Relaxed structures: amorphous SiO2/HfO2 with an oxide layer of 50% Pa and 50% Ti

Each slab has the added oxide between SiO2 below and HfO2 above. Learned potentials melted, quenched and relaxed it. DFT then relaxed only its middle, for up to 12 steps.

A slab (Hf24O114Pa4Si24Ti4), relaxed in r2SCAN:
170
Lattice="10.5 0 0 0 10.5 0 0 0 29" pbc="T T F"
O 4.976 3.59 5.073
O 7.311 4.863 5.125
O 5.118 6.359 5.133
O 6.064 8.851 5.185
O 5.819 0.955 5.274
O 8.28 0.032 5.406
O 8.697 2.614 5.379
O 0.345 1.408 5.452
O 3.318 1.573 5.551
Si 5.746 4.946 5.59
Si 4.845 2.131 5.825
O 3.46 8.271 5.788
Si 6.719 10.214 5.81
Si 8.514 4.124 5.937
O 9.864 5.05 5.883
Si 5.002 7.804 5.863
Si 9.296 1.217 5.955
Si 1.825 1.175 6.129
O 1.703 10.051 6.135
O 1.164 7.209 6.34
Si 2.095 8.552 6.615
Si 0.31 5.913 6.914
O 5.679 4.941 7.222
O 5.481 2.404 7.335
O 1.847 2.175 7.417
O 7.958 3.794 7.434
O 6.62 9.999 7.447
O 5.318 7.782 7.463
O 9.252 0.925 7.585
O 1.253 4.799 7.647
Si 6.4 3.652 7.906
O 9.771 6.56 7.94
O 2.117 8.838 8.214
Si 1.799 3.466 8.396
Si 5.643 9.071 8.396
O 8.858 8.914 8.614
O 4.357 10.012 8.714
Si 8.994 0.032 8.919
O 3.156 3.92 9.194
Si 9.377 7.478 9.173
Si 2.876 9.759 9.3
O 6.481 3.676 9.479
O 0.801 2.857 9.569
O 2.325 0.723 9.652
O 10.311 0.299 9.81
O 6.084 8.5 9.85
O 7.758 0.547 9.861
O 8.23 6.628 9.937
Si 0.952 1.369 10.23
O 0.137 7.643 10.186
O 3.426 6.253 10.472
Si 3.41 4.631 10.649
O 2.777 8.9 10.64
Si 6.337 3.725 11.067
O 4.813 4.183 11.342
Si 7.355 0.794 11.43
Si 3.144 7.547 11.413
Si 8.055 6.295 11.511
Si 6.007 8.522 11.487
O 6.599 2.226 11.609
O 2.254 4.229 11.704
O 7.386 4.818 11.701
O 0.954 1.391 11.849
Si 0.205 7.518 11.806
O 6.375 10.061 11.899
O 7.094 7.47 12.091
O 4.575 7.98 12.094
O 9.545 6.412 12.203
O 1.757 7.191 12.256
O 8.665 0.885 12.387
O 10.252 8.935 12.441
Pa 10.455 0.271 13.402
Pa 1.99 3.835 13.772
O 3.556 2.341 14.041
O 1.872 9.827 13.966
O 0.612 2.136 14.406
O 0.166 4.652 14.364
O 3.348 5.417 14.35
O 8.001 9.648 14.475
O 6.249 1.539 14.785
Si 7.462 0.561 15.114
O 8.865 1.351 15.312
Hf 9.629 3.307 15.424
O 0.038 8.906 15.531
Ti 1.863 9.142 15.588
O 4.49 10.198 15.627
Pa 4.372 1.929 15.825
O 2.639 3.627 16.116
Hf 4.115 5.654 16.104
O 5.173 7.376 16.055
O 7.919 3.902 16.231
Hf 8.724 8.823 16.214
O 5.221 3.899 16.408
O 2.023 0.152 16.507
O 2.462 7.391 16.497
O 7.034 10.281 16.581
Ti 5.236 9.026 16.723
O 7.966 7.19 16.997
O 0.047 3.631 17.076
Hf 6.946 3.745 17.857
O 3.354 1.871 18.04
O 3.285 5.471 18.011
O 3.856 9.255 17.997
O 9.069 9.657 17.999
O 5.899 1.839 18.065
Pa 1.824 3.665 18.097
O 5.871 5.591 18.212
O 0.789 5.803 18.329
Ti 2.084 7.165 18.298
O 1.141 8.817 18.426
Hf 2.145 0.141 18.54
O 0.826 1.709 18.462
O 6.323 8.824 18.469
Ti 7.263 6.86 18.637
Hf 7.376 0.343 18.672
O 8.325 2.22 18.678
O 8.216 5.109 18.901
Hf 4.598 1.996 19.746
O 3.421 7.277 19.711
Hf 9.908 1.814 19.847
Hf 4.553 5.426 19.775
Hf 9.924 5.656 19.824
O 8.682 7.403 19.754
Hf 4.743 8.931 19.816
Hf 10.008 8.996 19.778
O 3.321 3.698 19.866
O 3.506 0.204 20.054
O 0.291 3.742 20.145
O 8.707 0.146 20.2
O 6.002 0.269 20.221
O 5.871 3.696 20.16
O 0.748 0.138 20.287
O 5.93 7.111 20.288
O 0.64 7.257 20.358
O 4.756 1.964 21.931
O 10.007 1.96 21.93
O 4.759 5.457 21.926
O 10.006 5.462 21.926
O 4.756 8.973 21.923
O 10.005 8.972 21.922
O 2.032 1.962 22.13
O 7.282 1.958 22.12
O 2.029 5.459 22.123
O 7.28 5.455 22.127
O 2.029 8.963 22.12
O 7.279 8.958 22.123
Hf 0.913 0.212 22.415
Hf 6.163 0.209 22.412
Hf 0.915 3.708 22.418
Hf 6.163 3.705 22.417
Hf 0.916 7.212 22.41
Hf 6.169 7.207 22.413
Hf 3.5 1.96 23.517
Hf 8.747 1.956 23.513
Hf 3.501 5.459 23.509
Hf 8.752 5.456 23.512
Hf 3.5 8.963 23.507
Hf 8.752 8.96 23.509
O 2.347 0.209 23.941
O 4.789 0.212 23.886
O 7.596 0.209 23.938
O 10.038 0.208 23.887
O 2.351 3.713 23.944
O 4.791 3.71 23.89
O 7.599 3.704 23.942
O 10.039 3.711 23.886
O 2.354 7.211 23.932
O 4.793 7.213 23.879
O 7.604 7.207 23.938
O 10.043 7.213 23.879

A slab (Hf24O114Pa4Si24Ti4), relaxed in r2SCAN:
170
Lattice="10.5 0 0 0 10.5 0 0 0 30" pbc="T T F"
O 4.485 0.013 5.071
O 4.401 7.62 5.133
O 4.502 2.638 5.617
O 2.312 8.982 5.711
Si 3.951 9.093 5.669
O 3.802 5.15 5.813
Si 5.057 1.201 6.068
O 6.688 1.162 6.232
O 2.048 3.235 6.445
Si 4.222 6.594 6.414
Si 3.596 3.694 6.461
O 0.42 6.954 6.847
Si 1.615 8.083 6.92
O 8.996 0.065 7.119
O 10.227 4.294 7.07
O 4.698 9.013 7.133
O 5.656 6.439 7.156
O 8.428 6.353 7.346
O 2.917 7.122 7.329
Si 7.608 0.792 7.549
Si 0.862 3.185 7.545
O 4.47 0.941 7.585
Si 9.959 5.845 7.586
O 0.477 1.61 7.728
O 0.916 9.347 7.721
Si 10.395 0.1 7.982
O 4.059 3.789 8.009
Si 6.963 6.134 8.048
O 6.933 4.547 8.339
Si 5.059 10.08 8.281
O 8.03 2.126 8.42
O 6.671 10.283 8.447
O 1.39 3.783 8.972
O 10.257 5.794 9.199
Si 7.203 3.238 9.302
O 6.936 7.107 9.293
O 9.934 10.457 9.504
Si 4.412 3.691 9.588
O 5.714 2.732 9.68
O 4.335 9.859 9.667
O 4.762 5.23 10.041
Si 0.66 4.758 10.079
O 3.575 7.57 10.58
O 3.376 3.055 10.685
O 7.906 3.522 10.742
Si 7.337 7.394 10.805
O 8.191 8.739 10.752
Si 9.038 10.095 10.755
Si 3.518 9.156 10.854
O 1.952 9.57 10.896
O 10.357 3.774 11.085
O 1.622 5.629 11.057
Si 4.562 6.415 11.127
O 7.924 0.673 11.161
O 8.313 6.361 11.541
O 5.906 7.228 11.558
O 1.509 1.494 11.773
Si 9.016 3.465 11.93
O 10.123 10.056 11.985
Si 2.652 2.598 12.064
Si 1.203 10.426 12.052
O 4.147 9.704 12.235
O 3.893 5.72 12.421
Si 2.286 5.45 12.559
O 2.058 3.867 12.875
O 9.137 2.212 12.995
O 6.259 2.192 13.054
O 8.813 4.547 13.146
Si 8.449 6.132 13.137
O 3.632 1.934 13.177
Pa 7.633 0.524 13.283
O 1.78 10.046 13.548
O 9.7 6.941 13.746
O 6.932 9.104 13.696
O 1.802 6.386 13.761
O 7.15 6.46 13.999
Ti 3.706 9.919 14.015
Si 5.012 2.103 14.053
O 4.356 8.128 14.286
O 9.485 10.327 14.552
O 4.995 0.557 14.657
Ti 6.159 7.792 14.808
Ti 0.216 6.306 15.105
O 4.905 3.189 15.225
O 7.483 1.208 15.301
O 0.389 4.398 15.323
Pa 9.342 2.906 15.446
O 0.753 1.787 15.546
O 3.082 5.095 15.559
O 7.749 4.168 15.686
Hf 3.241 7.07 15.652
Pa 0.543 9.946 15.703
O 5.348 6.359 15.848
O 1.233 7.711 15.809
O 3.03 9.69 15.833
O 6.182 9.007 16.311
O 9.465 6.449 16.424
Pa 2.399 3.468 16.479
Hf 5.91 4.508 16.55
Hf 7.649 10.381 16.857
O 9.181 9.13 16.957
O 9.123 1.398 17.113
O 3.611 7.662 17.503
Hf 4.402 9.693 17.493
O 4.29 3.849 17.703
O 1.553 5.021 17.687
O 3.636 1.218 17.794
O 6.768 2.984 17.779
O 9.431 3.861 17.8
O 0.838 9.956 17.767
O 6.025 0.442 18.119
O 1.417 2.545 18.117
Hf 8.722 5.817 18.086
O 6.744 5.63 18.299
Hf 5.147 2.347 18.779
Hf 8.58 2.272 18.832
Hf 1.918 0.725 19.012
Ti 0.633 4.231 19.029
O 8.307 7.551 19.036
Hf 9.78 9.019 19.015
O 5.511 8.647 19.105
O 3.126 9.627 19.077
O 8.35 10.494 19.078
Hf 3.278 7.642 19.611
O 9.97 5.522 19.723
O 10.122 2.702 20.049
Hf 6.402 7.051 19.96
O 1.406 7.385 20.022
O 6.987 2.085 20.079
O 4.536 6.062 20.133
O 0.363 10.308 20.143
Hf 6.46 10.384 20.2
O 1.876 4.278 20.403
O 4.838 3.328 20.522
O 4.787 0.748 20.839
O 2.254 1.456 20.777
O 9.783 8.172 21.106
O 7.097 8.777 21.086
O 4.026 8.334 21.342
Hf 3.681 4.667 21.545
Hf 0.914 2.845 21.698
Hf 0.55 6.441 21.756
O 6.914 6.483 21.893
Hf 6.239 2.737 21.973
O 7.093 0.756 22.103
Hf 0.392 9.753 22.08
O 2.548 6.126 22.248
Hf 3.451 1.035 22.483
O 0.141 4.46 22.529
O 0.1 1.292 22.625
Hf 8.314 8.078 22.564
O 2.699 2.963 22.655
O 8.121 3.167 22.82
O 5.333 4.587 22.757
O 2.166 10.09 22.786
O 1.079 8.001 23.034
Hf 3.171 8.159 23.038
O 9.256 9.758 23.181
O 5.168 1.778 23.306
O 9.377 6.5 23.27
Hf 8.889 1.416 23.741
O 4.288 9.892 23.738
Hf 6.207 10.343 23.72
Hf 5.975 6.3 23.78
O 6.773 8.371 23.89
Hf 9.014 4.543 23.955
O 4.221 7.032 24.282
O 7.359 5.302 24.754
O 7.447 0.724 24.91
O 9.612 2.887 24.86

A slab (Hf24O114Pa4Si24Ti4), relaxed in r2SCAN:
170
Lattice="10.5 0 0 0 10.5 0 0 0 30" pbc="T T F"
O 0.985 2.749 5.496
O 1.237 5.369 5.622
O 4.037 5.784 5.694
O 2.299 7.861 5.847
O 2.121 0.061 5.87
O 10.129 0.573 5.87
O 9.185 4.072 6.078
Si 1.067 1.28 6.205
Si 0.334 4.105 6.193
O 6.572 4.59 6.181
Si 2.515 6.272 6.17
O 6.233 7.219 6.241
O 8.583 8.67 6.175
O 7.373 2.01 6.258
Si 5.492 5.781 6.507
Si 7.741 3.559 6.709
Si 1.964 9.177 6.745
O 6.373 9.893 6.715
Si 9.562 9.841 6.783
Si 7.108 8.425 6.874
Si 7.122 0.737 7.273
O 0.416 9.106 7.295
O 8.574 0.166 7.8
O 1.441 1.63 7.774
O 0.587 4.054 7.794
O 2.531 6.176 7.788
O 5.068 5.57 8.068
O 2.905 9.26 8.071
O 3.155 3.699 8.338
O 7.752 3.458 8.365
O 7.347 8.009 8.433
O 6.284 1.317 8.529
Si 1.657 3.068 8.51
Si 3.575 5.255 8.622
O 9.813 7.783 9.446
Si 7.008 2.452 9.484
Si 2.79 9.184 9.64
Si 8.228 7.964 9.784
O 1.996 7.801 9.886
O 1.1 3.089 10.026
O 3.506 5.585 10.193
O 4.249 9.116 10.329
Si 0.554 7.343 10.399
O 1.956 10.374 10.351
O 7.884 1.554 10.536
O 6.009 3.275 10.464
O 0.659 5.735 10.499
O 7.926 9.355 10.548
O 7.861 6.696 10.717
Si 0.244 4.186 10.844
O 9.122 4.272 10.75
Si 8.409 0.215 11.268
O 10.004 0.336 11.29
Si 8.399 5.471 11.642
Si 3.699 5.834 11.795
O 0.379 8.213 11.788
Ti 0.965 9.95 11.821
Si 4.35 8.77 11.911
Si 5.908 3.8 12.022
O 4.569 7.187 12.051
O 4.492 4.516 12.272
O 7.11 4.818 12.304
O 0.656 3.894 12.391
O 5.552 9.635 12.55
O 2.35 6.031 12.669
O 2.995 9.334 12.654
O 9.479 5.965 12.756
O 7.992 0.016 12.868
O 6.039 2.615 13.112
Ti 0.699 5.451 13.288
O 1.004 0.266 13.525
Si 6.683 9.945 13.649
Hf 2.917 0.035 14.33
O 3.882 1.712 14.28
O 9.395 2.322 14.43
Si 5.447 2.09 14.52
O 6.196 0.618 14.698
O 5.912 5.666 14.713
O 6.832 8.766 14.727
O 0.599 4.884 14.981
Pa 10.097 0.584 15.287
Ti 9.879 3.654 15.638
O 3.825 9.308 15.618
O 10.153 8.966 15.678
O 1.712 0.282 15.939
O 5.743 2.935 15.856
O 8.44 4.393 16.267
Pa 6.387 5.299 16.437
O 0.059 2.21 16.602
Pa 5.948 9.33 16.665
O 8.263 10.169 16.721
Si 9.117 8.764 16.908
O 5.302 7.383 17.008
O 8.114 7.497 17.002
O 4.751 0.627 17.101
Ti 2.689 9.665 17.201
O 1.69 8.23 17.344
O 4.747 4.527 17.61
Pa 4.926 2.512 18.125
O 9.788 8.673 18.44
O 6.922 3.474 18.542
O 3.883 9.007 18.518
O 2.376 0.451 18.611
O 2.813 3.163 18.691
O 6.561 8.689 18.814
O 9.952 0.8 18.929
O 6.631 0.938 18.906
O 9.997 3.324 18.901
O 6.597 6.082 18.907
O 9.991 6.128 18.907
O 2.999 6.251 18.978
Hf 1.197 7.213 19.011
Hf 1.15 2.079 19.185
Hf 4.832 7.265 19.158
Hf 8.247 7.301 19.203
Hf 8.325 2.096 19.281
O 4.843 3.466 20.247
Hf 3.047 4.593 20.297
O 1.306 8.748 20.261
Hf 3.148 9.966 20.338
Hf 6.547 4.603 20.369
Hf 10.046 4.673 20.412
Hf 10.035 9.912 20.351
Hf 6.462 10.021 20.384
O 8.35 8.745 20.595
O 1.303 3.491 20.666
O 4.794 8.633 20.704
O 4.701 0.7 20.76
O 1.279 0.777 20.841
O 8.245 3.454 20.752
O 4.809 5.924 20.805
O 1.248 5.988 20.802
O 8.285 5.992 20.823
O 8.277 0.748 20.86
O 3.018 4.838 22.488
O 6.527 4.843 22.485
O 10.025 4.843 22.491
O 3.02 10.086 22.487
O 6.529 10.09 22.485
O 10.03 10.089 22.48
O 3.023 2.111 22.687
O 6.526 2.114 22.677
O 10.024 2.117 22.678
O 3.033 7.363 22.683
O 6.532 7.366 22.675
O 10.035 7.364 22.683
Hf 1.272 0.996 22.97
Hf 4.776 0.999 22.972
Hf 8.277 0.998 22.966
Hf 1.282 6.247 22.977
Hf 4.782 6.25 22.97
Hf 8.282 6.249 22.971
Hf 3.024 3.582 24.072
Hf 6.527 3.584 24.066
Hf 10.024 3.582 24.072
Hf 3.033 8.832 24.072
Hf 6.535 8.832 24.067
Hf 10.035 8.835 24.068
O 1.276 4.871 24.449
O 4.774 4.874 24.438
O 8.273 4.875 24.444
O 1.276 10.121 24.441
O 4.779 10.123 24.44
O 8.286 10.123 24.435
O 1.27 2.43 24.499
O 4.778 2.434 24.497
O 8.274 2.433 24.494
O 1.287 7.679 24.504
O 4.788 7.682 24.498
O 8.281 7.683 24.496

A slab (Hf24O114Pa4Si24Ti4), relaxed in r2SCAN:
170
Lattice="10.5 0 0 0 10.5 0 0 0 29" pbc="T T F"
O 5.09 1.649 5.102
O 2.459 2.173 5.118
O 3.092 10.142 5.085
O 7.808 2.2 5.367
O 2.63 7.328 5.392
Si 3.602 1.123 5.588
O 6.095 4.151 5.629
O 10.441 2.784 5.682
O 9.418 0.23 5.846
Si 6.279 2.517 5.819
O 2.141 4.635 5.776
O 0.182 6.115 5.838
Si 3.26 8.761 5.935
Si 1.507 3.139 6.014
Si 9.194 1.832 6.144
Si 1.749 6.162 6.168
O 4.846 8.746 6.159
O 8.343 5.433 6.275
O 9.32 8.074 6.402
Si 6.777 5.261 6.619
O 6.265 6.781 6.574
O 7.219 9.412 6.697
Si 9.443 6.507 6.774
Si 8.832 9.543 6.798
Si 6.088 8.315 7.065
O 3.617 1.126 7.218
O 6.202 2.205 7.418
O 2.619 8.9 7.413
O 1.699 2.822 7.609
O 8.988 1.961 7.769
O 1.749 6.509 7.775
O 6.53 4.688 8.119
Si 3.077 2.262 8.245
O 4.138 3.494 8.346
O 9.324 9.931 8.297
O 9.465 6.393 8.405
Si 5.746 3.326 8.496
Si 2.61 7.685 8.487
O 5.972 8.357 8.697
O 3.969 6.852 8.801
Si 9.229 0.902 8.959
O 3.01 1.605 9.725
O 0.063 1.208 9.829
Si 5.137 7.469 9.754
O 1.921 7.952 9.923
O 7.977 0.98 9.975
O 6.096 2.935 9.999
Si 9.547 6.337 10.023
O 0.521 5.736 10.376
O 5.963 6.25 10.351
O 8.391 5.426 10.733
O 9.414 7.814 10.744
O 4.611 8.434 10.916
Si 1.653 6.728 10.997
Si 3.169 1.554 11.342
Si 0.293 0.972 11.418
Si 6.984 5.769 11.491
Si 7.933 0.891 11.577
Si 5.814 2.996 11.574
O 2.9 6.061 11.727
O 0.318 9.897 11.73
O 3.729 0.145 11.864
O 1.637 1.72 11.909
O 4.245 2.681 11.857
O 9.397 1.565 12.133
Si 10.141 8.463 12.066
O 7.882 9.896 12.066
O 6.801 1.86 12.224
O 6.303 4.431 12.161
O 0.907 7.438 12.281
Si 4.317 9.207 12.311
O 7.143 6.919 12.609
O 5.663 9.302 13.183
O 3.29 8.399 13.266
Ti 7.343 8.576 13.366
O 9.36 8.459 13.486
O 2.3 4.475 13.91
Pa 2.686 6.49 13.927
Pa 8.946 2.04 14.631
O 10.232 0.337 14.701
O 7.383 3.612 14.88
O 0.854 7.3 14.898
O 7.271 0.534 15.004
O 10.431 3.468 14.974
O 4.859 6.362 14.952
O 7.25 8.243 15.193
O 5.247 2.189 15.63
Ti 1.616 3.923 15.576
Pa 0.105 9.002 15.624
Pa 5.676 4.195 15.806
O 2.084 9.463 15.826
O 2.529 2.508 16.035
Ti 5.874 0.511 16.105
O 2.443 5.63 16.057
Ti 5.819 7.508 16.07
O 4.982 9.346 16.124
O 6.837 5.87 16.467
O 8.95 1.85 16.607
Hf 3.242 9.383 17.432
O 4.268 7.375 17.535
O 9.901 10.146 17.546
O 4.359 0.765 17.618
O 4.156 4.179 17.656
O 9.313 7.574 17.735
O 6.948 0.51 17.82
O 6.625 3.792 17.837
O 1.49 4.068 17.828
O 1.712 7.702 17.913
O 6.771 7.808 17.946
O 9.149 4.192 17.984
Hf 2.785 5.898 18.047
O 1.935 0.483 18.053
Hf 2.84 2.298 18.056
Hf 8.117 2.434 18.248
Hf 8.129 5.921 18.206
Hf 8.213 9.275 18.346
O 4.295 9.328 19.334
Hf 0.405 0.402 19.364
Hf 5.448 0.586 19.412
Hf 0.186 4.075 19.396
Hf 5.343 4.081 19.425
Hf 0.298 7.616 19.41
Hf 5.354 7.608 19.42
O 9.634 2.131 19.461
O 4.282 2.352 19.581
O 4.263 5.852 19.596
O 9.584 5.916 19.664
O 1.583 2.359 19.798
O 1.572 5.801 19.784
O 6.82 5.792 19.76
O 9.474 9.264 19.841
O 6.808 2.253 19.887
O 6.79 9.391 19.902
O 1.508 9.276 19.953
O 0.412 0.566 21.517
O 5.662 0.561 21.529
O 0.408 4.062 21.518
O 5.658 4.056 21.531
O 0.41 7.563 21.519
O 5.659 7.552 21.53
O 2.942 0.561 21.713
O 8.19 0.559 21.723
O 2.938 4.065 21.715
O 8.184 4.056 21.731
O 2.939 7.563 21.715
O 8.188 7.558 21.726
Hf 1.824 2.312 21.996
Hf 7.073 2.306 22.017
Hf 1.823 5.813 21.999
Hf 7.073 5.807 22.017
Hf 1.824 9.313 21.999
Hf 7.076 9.308 22.013
Hf 4.408 0.559 23.11
Hf 9.665 0.56 23.108
Hf 4.406 4.06 23.111
Hf 9.665 4.057 23.11
Hf 4.407 7.559 23.111
Hf 9.663 7.559 23.109
O 0.46 2.312 23.475
O 3.261 2.312 23.526
O 5.703 2.306 23.49
O 8.518 2.306 23.543
O 0.459 5.81 23.476
O 3.261 5.813 23.53
O 5.704 5.805 23.49
O 8.519 5.81 23.539
O 0.459 9.315 23.474
O 3.26 9.311 23.533
O 5.703 9.309 23.48
O 8.517 9.311 23.539

A slab (Hf24O114Pa4Si24Ti4), relaxed in r2SCAN:
170
Lattice="10.5 0 0 0 10.5 0 0 0 29" pbc="T T F"
O 4.387 8.602 5.03
O 2.157 7.042 5.17
O 7.006 9.18 5.195
O 1.742 9.541 5.248
O 4.971 0.527 5.441
O 9.665 8.575 5.458
Si 2.89 8.423 5.606
Si 5.517 9.542 5.747
O 10.315 5.756 5.85
O 5.868 2.868 5.885
O 2.182 4.626 5.91
O 10.125 0.453 5.978
O 7.888 6.806 5.954
Si 8.16 8.385 6.029
O 8.047 4.34 6.055
Si 1.388 6 6.148
Si 0.329 9.527 6.068
O 3.144 2.26 6.193
Si 4.702 1.822 6.352
O 0.4 2.81 6.369
Si 8.85 5.644 6.519
Si 1.938 3.24 6.673
Si 7.188 3.207 6.777
Si 9.874 1.693 6.95
O 8.286 2.009 6.932
O 3.113 8.473 7.223
O 5.635 9.435 7.36
O 8.072 8.752 7.623
O 0.643 9.047 7.606
O 1.496 6.551 7.679
O 4.987 1.571 7.944
O 8.966 5.626 8.142
Si 1.843 8.073 8.147
O 6.578 3.609 8.246
O 1.97 3.516 8.258
O 10.328 1.296 8.434
Si 6.776 9.222 8.487
Si 5.459 2.715 9
O 7.245 0.101 9.192
O 4.174 3.533 9.459
Si 2.633 3.115 9.654
O 6.151 8.307 9.662
O 2.18 8.353 9.656
Si 9.113 5.443 9.767
Si 0.506 1.261 9.924
O 2.127 1.569 9.884
O 8.461 4.021 10.238
O 5.955 2.07 10.37
O 0.152 5.545 10.355
Si 6.884 0.789 10.607
O 8.318 6.595 10.554
O 0.151 10.407 10.73
O 10.429 2.516 10.763
O 2.219 4.026 10.897
Si 2.652 8.122 11.157
Si 5.786 8.662 11.216
O 8.215 1.397 11.253
Si 8.937 2.866 11.269
Si 1.364 5.275 11.402
O 4.204 8.4 11.441
O 2.392 6.566 11.518
O 6.088 10.228 11.512
Si 8.28 7.26 12.043
O 9.427 8.432 11.97
O 1.681 8.955 12.141
Si 0.12 9.528 12.112
O 6.758 7.834 12.183
O 8.832 3.262 12.821
O 1.094 5.063 12.971
O 8.445 6.222 13.262
O 0.987 2.397 13.361
O 10.372 10.384 13.482
O 3.675 5.082 14.014
Ti 1.981 3.661 14.173
O 0.515 7.867 14.176
Pa 9.662 1.899 14.341
Pa 2.382 6.841 14.302
O 3.713 8.322 14.632
O 6.402 4.176 14.731
Ti 7.955 5.111 14.682
O 7.878 0.828 14.867
O 3.403 2.792 15.002
O 9.287 3.961 15.319
O 1.606 5.09 15.392
O 6.095 9.467 15.535
Hf 4.661 4.336 15.594
Pa 0.303 9.243 15.711
O 1.055 2.775 15.809
Si 7.505 10.116 15.918
O 8.617 8.882 15.961
O 2.291 10.393 15.988
O 10.119 0.682 16.093
O 7.65 6.089 16.138
Hf 4.254 9.551 16.218
O 1.755 7.594 16.291
O 4.56 1.089 16.415
Ti 0.286 4.392 16.579
O 4.506 6.034 16.598
Hf 2.633 1.737 16.685
O 10.201 6.16 16.806
O 7.544 0.258 17.46
O 3.922 3.307 17.6
Pa 8.598 7 17.84
O 9.86 3.35 17.877
O 3.393 8.374 17.936
O 10.436 8.55 17.91
O 1.481 4.779 18.053
O 5.192 9.917 18.09
O 6.698 7.861 18.154
O 6.884 2.741 18.301
Hf 1.529 7.022 18.252
Hf 5.168 1.559 18.392
Hf 8.818 1.639 18.446
Hf 4.872 6.905 18.362
O 3.077 0.961 18.618
O 0.115 0.783 18.743
O 8.148 5.255 19.088
O 5.496 5.237 19.239
O 3.132 6.175 19.273
Hf 3.34 4.182 19.45
O 10.488 6.317 19.398
Hf 6.766 9.532 19.545
Hf 10.38 4.345 19.598
Hf 3.589 9.708 19.579
Ti 6.867 4.062 19.651
Hf 10.227 9.619 19.656
O 8.393 0.281 19.872
O 8.571 8.287 19.939
O 1.648 8.631 19.93
O 4.976 2.976 20.047
O 5.306 0.42 20.129
O 8.699 2.997 20.103
O 1.613 3.304 20.099
O 5.069 8.229 20.096
O 3.358 4.231 21.719
O 6.86 4.227 21.718
O 10.357 4.23 21.718
O 3.364 9.476 21.714
O 6.859 9.479 21.717
O 10.365 9.481 21.714
O 3.361 1.703 21.905
O 6.856 1.702 21.909
O 10.358 1.705 21.912
O 6.863 6.949 21.906
O 3.358 6.951 21.915
O 10.355 6.953 21.913
Hf 1.609 2.82 22.198
Hf 5.107 2.822 22.2
Hf 8.607 2.82 22.2
Hf 1.608 8.067 22.197
Hf 5.111 8.068 22.199
Hf 8.608 8.07 22.197
Hf 3.361 0.232 23.296
Hf 6.857 0.234 23.3
Hf 10.36 0.232 23.298
Hf 3.355 5.481 23.305
Hf 6.859 5.484 23.302
Hf 10.354 5.482 23.303
O 1.613 1.378 23.721
O 5.106 1.383 23.728
O 8.606 1.382 23.727
O 1.606 4.186 23.674
O 5.105 4.19 23.675
O 8.606 4.19 23.673
O 1.602 6.628 23.727
O 5.111 6.631 23.726
O 8.604 6.634 23.733
O 1.613 9.436 23.669
O 5.112 9.439 23.671
O 8.612 9.443 23.666
